Relaxed structures from a DFT study of P on N's site next to interstitial H in GaN (P63mc)

They can include metastable forms and reference structures, such as a clean host or a free molecule. Learned potentials proposed many of the starting structures, and made any amorphous part.

A periodic cell (Ga78HN77P, charge -1), relaxed in r2SCAN:
157
Lattice="11.1433 -2.7573 5.1844 -1.5919 -8.2718 10.3687 6.3676 -5.5145 -10.3687" pbc="T T T"
N 7.958 -6.433 -8.41
Ga 6.358 -7.355 -7.788
N 6.363 -7.351 -5.84
N 9.567 -7.355 -5.842
N 12.74 -7.345 -5.805
N 4.763 -4.6 -5.839
Ga 6.37 -9.185 -5.18
Ga 9.555 -9.182 -5.173
Ga 7.964 -6.452 -5.237
Ga 4.779 -6.432 -5.187
Ga 11.144 -6.431 -5.189
N 7.968 -6.465 -3.303
N 6.34 -3.657 -3.301
N 6.376 -9.177 -3.226
N 9.554 -9.197 -3.225
N 12.737 -9.192 -3.223
N 15.91 -9.195 -3.238
N 4.788 -6.429 -3.229
N 11.138 -6.446 -3.247
N 3.19 -3.682 -3.23
Ga 7.977 -4.584 -2.825
Ga 4.78 -10.078 -2.571
Ga 7.958 -10.111 -2.591
Ga 11.148 -10.113 -2.589
Ga 14.327 -10.118 -2.588
Ga 9.548 -7.354 -2.592
Ga 12.73 -7.352 -2.584
Ga 15.905 -7.358 -2.602
Ga 6.385 -7.342 -2.593
Ga 4.785 -4.59 -2.595
N 11.255 -4.673 -0.706
N 6.359 -12.867 -0.627
N 4.759 -10.113 -0.619
N 7.953 -10.116 -0.635
N 11.164 -10.129 -0.639
N 14.339 -10.12 -0.635
N 6.344 -7.403 -0.637
N 9.58 -7.432 -0.64
N 12.749 -7.374 -0.634
N 3.191 -7.347 -0.64
N 4.713 -4.588 -0.637
P 8.054 -4.539 -0.613
N 3.181 -1.838 -0.614
Ga 4.766 -11.95 0.006
Ga 11.151 -11.955 -0.003
Ga 14.342 -11.963 0.001
Ga 7.946 -11.945 0
Ga 6.348 -9.221 0.005
Ga 9.574 -9.24 0
Ga 12.75 -9.202 0
Ga 4.784 -6.427 0.006
Ga 11.146 -6.448 -0.013
Ga 14.322 -6.421 -0.001
Ga 3.139 -3.677 0.008
Ga 1.587 -0.918 0.005
Ga 7.969 -6.628 0.082
Ga 6.2 -3.571 0.084
N 11.151 -11.95 1.948
N 1.61 -6.42 1.934
N 9.551 -14.697 1.956
N 4.768 -11.95 1.958
N 7.959 -11.945 1.953
N 14.328 -11.934 1.957
N 3.177 -9.185 1.955
N 6.361 -9.198 1.954
N 9.562 -9.2 1.952
N 12.741 -9.188 1.954
N 7.952 -6.488 2.02
N 4.781 -6.431 1.961
N 11.14 -6.429 1.951
N 3.171 -3.678 1.958
N 6.316 -3.656 2.023
N 9.542 -3.681 2.096
Ga 6.365 -12.865 2.583
Ga 9.558 -12.862 2.58
Ga 12.745 -12.869 2.587
Ga 4.766 -10.108 2.584
Ga 7.961 -10.101 2.58
Ga 11.154 -10.114 2.59
Ga 14.335 -10.101 2.592
Ga 6.351 -7.37 2.624
Ga 9.569 -7.363 2.615
Ga 3.184 -7.348 2.594
Ga 12.734 -7.345 2.583
Ga 1.585 -4.594 2.602
Ga 4.749 -4.6 2.627
Ga 7.94 -4.607 2.588
Ga 11.163 -4.592 2.627
Ga 3.188 -1.839 2.582
Ga 6.37 -1.818 2.619
N 6.371 -12.862 4.534
N 9.57 -12.87 4.521
N 12.74 -12.864 4.539
N 4.778 -10.098 4.526
N 7.965 -10.09 4.521
N 11.15 -10.109 4.538
N 12.71 -7.351 4.537
N 3.207 -7.346 4.547
N 14.316 -15.616 4.579
N 1.61 -10.097 4.559
N 6.364 -7.357 4.566
N 9.553 -7.354 4.559
N 1.605 -4.574 4.551
N 4.771 -4.598 4.572
N 7.941 -4.609 4.559
N 11.145 -4.604 4.579
Ga 4.754 -11.936 5.133
Ga 7.987 -11.931 5.123
Ga 12.732 -14.693 5.203
Ga 11.152 -11.946 5.176
Ga 14.32 -11.939 5.19
Ga 3.189 -9.185 5.189
Ga 6.366 -9.196 5.181
Ga 9.559 -9.19 5.182
Ga 12.741 -9.186 5.175
Ga 1.621 -6.416 5.178
Ga 4.782 -6.435 5.204
Ga 7.958 -6.44 5.195
Ga 11.134 -6.438 5.202
Ga 6.367 -3.676 5.192
Ga 9.537 -3.683 5.172
N 8.008 -11.923 7.044
N 11.155 -11.942 7.117
N 3.196 -9.186 7.141
N 6.362 -9.194 7.123
N 9.565 -9.187 7.121
N 1.592 -6.432 7.136
N 7.962 -6.444 7.149
N 11.139 -6.438 7.148
N 12.726 -14.695 7.15
N 4.778 -6.437 7.151
Ga 9.56 -12.872 7.754
Ga 12.727 -12.856 7.798
Ga 1.622 -10.121 7.798
Ga 4.78 -10.112 7.776
Ga 7.964 -10.105 7.756
Ga 11.162 -10.102 7.756
Ga -0.007 -7.356 7.78
Ga 3.18 -7.35 7.778
Ga 6.37 -7.363 7.785
Ga 9.553 -7.366 7.798
N 11.224 -10.067 9.677
N 4.725 -10.046 9.731
N 7.952 -9.983 9.665
N 3.17 -7.327 9.731
N 6.366 -7.343 9.734
N 9.573 -7.35 9.746
Ga 11.137 -11.905 10.397
Ga 3.156 -9.15 10.375
Ga 6.363 -9.19 10.359
Ga 9.589 -9.224 10.396
Ga 8.307 -11.752 10.508
H 9.625 -10.991 11.093
N 6.372 -9.194 12.323
N 11.198 -11.972 12.379
N 9.558 -9.131 12.378
Ga 7.973 -10.095 12.996
